Relaxed structures: I4/mmm Th2N2Te(103) on Fm-3m GeTe(110)

2 cells of Th2N2Te(103) on 3 of GeTe(110), with [010] along [1-10]; the film is strained by +2.6% and −0.7% in the plane and −0.4% along its normal. The learned potential PET-MAD placed the film on the substrate, for up to three pairs of terminations. DFT then relaxed up to 6 Å on each side of the interface, with the rest of the substrate held and the rest of the film rigid, and the same atoms of each slab alone.

The interface (33 Ge, 28 N, 47 Te and 28 Th atoms), relaxed in r2SCAN+rVV10:
136
Lattice="4.2036 0 0 0 17.8342 0 0 0 56" pbc="T T F"
Te 0.003 2.885 6.799
Te 0.003 8.83 6.799
Te 0.003 14.774 6.799
Ge 0.003 0.172 7.092
Ge 0.003 6.117 7.092
Ge 0.003 12.061 7.092
Ge 2.106 3.04 8.686
Ge 2.106 8.985 8.686
Ge 2.106 14.929 8.686
Te 2.105 5.878 8.928
Te 2.105 11.822 8.928
Te 2.105 17.767 8.928
Te 0 2.919 11.129
Te 0 8.864 11.129
Te 0 14.808 11.129
Ge 0.002 0.193 11.212
Ge 0.002 6.138 11.212
Ge 0.002 12.082 11.212
Te 2.102 0 13.165
Ge 2.102 2.972 13.165
Te 2.102 5.945 13.165
Ge 2.102 8.917 13.165
Te 2.102 11.889 13.165
Ge 2.102 14.862 13.165
Ge 0 0 15.267
Te 0 2.972 15.267
Ge 0 5.945 15.267
Te 0 8.917 15.267
Ge 0 11.889 15.267
Te 0 14.862 15.267
Te 2.102 0 17.368
Ge 2.102 2.972 17.368
Te 2.102 5.945 17.368
Ge 2.102 8.917 17.368
Te 2.102 11.889 17.368
Ge 2.102 14.862 17.368
Ge 0 0 19.47
Te 0 2.972 19.47
Ge 0 5.945 19.47
Te 0 8.917 19.47
Ge 0 11.889 19.47
Te 0 14.862 19.47
Te 2.102 0 21.572
Ge 2.102 2.972 21.572
Te 2.102 5.945 21.572
Ge 2.102 8.917 21.572
Te 2.102 11.889 21.572
Ge 2.102 14.862 21.572
Ge 0.054 6.14 23.544
Te 4.076 2.925 23.633
Ge 4.179 12.069 23.55
Te 0.028 14.819 23.612
Ge 0.063 0.137 23.73
Te 0.099 8.88 23.657
Ge 2.111 2.963 25.757
Te 2.137 5.843 25.84
Ge 2.059 15.017 25.809
Te 2.105 17.813 25.76
Ge 2.26 8.974 25.952
Te 2.219 11.843 26.064
Ge 0.088 5.913 27.734
Te 3.915 2.942 27.789
Te 0.228 8.744 27.826
Te 0.039 14.903 27.752
Ge 0.075 12.206 27.925
Ge 0.324 0.316 28.04
N 0.879 0.547 29.891
N 2.732 9.603 30.364
Th 2.902 1.382 30.758
Th 2.773 7.374 30.784
Th 0.634 10.315 30.801
Th 0.812 16.095 30.794
Te 0.949 4.31 30.923
Te 2.759 13.293 30.891
N 2.918 17.049 31.444
N 0.672 8.108 31.535
N 2.816 6.785 33.044
N 0.785 15.668 33.028
Te 0.772 1.525 33.624
Th 2.847 4.56 33.698
Th 0.768 13.399 33.717
Th 0.711 7.567 33.805
Te 2.862 10.509 33.809
Th 2.893 16.441 33.799
N 0.745 5.336 34.496
N 2.87 14.249 34.484
N 2.859 3.936 35.978
N 0.757 12.853 35.978
Th 2.862 1.739 36.678
Th 0.758 4.718 36.744
Te 2.86 7.668 36.72
Th 0.76 10.656 36.678
Th 2.86 13.635 36.744
Te 0.758 16.585 36.72
N 0.754 2.517 37.443
N 2.856 11.434 37.443
N 2.859 1.15 38.952
N 0.757 10.067 38.952
Th 0.758 1.932 39.719
Te 2.86 4.882 39.695
Th 0.76 7.871 39.653
Th 2.86 10.849 39.719
Te 0.758 13.799 39.695
Th 2.862 16.788 39.653
N 2.856 8.648 40.418
N 0.754 17.565 40.418
N 0.757 7.282 41.927
N 2.859 16.199 41.927
Th 0.76 5.085 42.628
Th 2.862 14.002 42.628
Te 2.86 2.096 42.67
Th 2.86 8.063 42.694
Te 0.758 11.013 42.67
Th 0.758 16.98 42.694
N 2.856 5.862 43.393
N 0.754 14.779 43.393
N 0.759 4.501 44.871
N 2.861 13.418 44.871
Th 0.758 2.313 45.53
Th 2.86 11.23 45.53
Th 2.857 5.327 45.656
Te 0.776 8.246 45.662
Th 0.755 14.244 45.656
Te 2.877 17.163 45.662
N 2.859 3.073 46.315
N 0.757 11.99 46.315
N 0.758 1.762 47.832
N 2.859 10.679 47.832
Th 2.855 2.593 48.526
Te 0.778 5.417 48.537
Th 0.753 11.51 48.526
Te 2.879 14.334 48.537
Th 2.858 8.552 48.603
Th 0.756 17.469 48.603
N 2.861 0.362 49.249
N 0.759 9.279 49.249

The strained slab of I4/mmm Th2N2Te(103) alone (28 N, 14 Te and 28 Th atoms), relaxed in r2SCAN+rVV10:
70
Lattice="4.2036 0 0 0 17.8342 0 0 0 33.6" pbc="T T F"
N 0.773 0.544 7.279
N 2.874 9.461 7.279
Th 2.874 1.301 7.918
Te 0.772 4.403 7.933
Th 0.769 10.218 7.918
Te 2.875 13.321 7.933
Th 2.873 7.244 7.959
Th 0.773 16.161 7.959
N 0.772 8.08 8.659
N 2.875 16.998 8.659
N 2.874 6.761 10.188
N 0.773 15.678 10.188
Te 0.776 1.562 10.824
Th 2.874 4.502 10.806
Te 2.88 10.479 10.824
Th 0.773 13.419 10.806
Th 0.772 7.528 10.957
Th 2.875 16.445 10.957
N 0.773 5.312 11.602
N 2.875 14.229 11.602
N 2.875 3.935 13.088
N 0.773 12.852 13.088
Th 2.877 1.738 13.788
Te 2.875 7.666 13.83
Th 0.776 10.655 13.788
Te 0.774 16.584 13.83
Th 0.774 4.716 13.854
Th 2.875 13.633 13.854
N 0.77 2.515 14.553
N 2.872 11.432 14.553
N 2.875 1.149 16.063
N 0.773 10.066 16.063
Th 0.774 1.931 16.829
Te 2.875 4.881 16.805
Th 0.776 7.87 16.763
Th 2.875 10.848 16.829
Te 0.774 13.798 16.805
Th 2.877 16.787 16.763
N 2.872 8.647 17.528
N 0.77 17.564 17.528
N 0.773 7.28 19.037
N 2.875 16.197 19.037
Th 0.776 5.084 19.738
Th 2.877 14.001 19.738
Te 2.875 2.095 19.78
Th 2.875 8.062 19.804
Te 0.774 11.012 19.78
Th 0.774 16.979 19.804
N 2.872 5.861 20.503
N 0.77 14.778 20.503
N 0.774 4.5 21.981
N 2.876 13.417 21.981
Th 0.773 2.311 22.64
Th 2.875 11.229 22.64
Th 2.872 5.325 22.766
Te 0.791 8.245 22.772
Th 0.77 14.242 22.766
Te 2.893 17.162 22.772
N 2.875 3.072 23.425
N 0.773 11.989 23.425
N 0.773 1.761 24.943
N 2.875 10.678 24.943
Th 2.87 2.592 25.636
Te 0.793 5.415 25.647
Th 0.769 11.509 25.636
Te 2.895 14.333 25.647
Th 2.873 8.551 25.714
Th 0.771 17.468 25.714
N 2.876 0.361 26.36
N 0.774 9.278 26.36
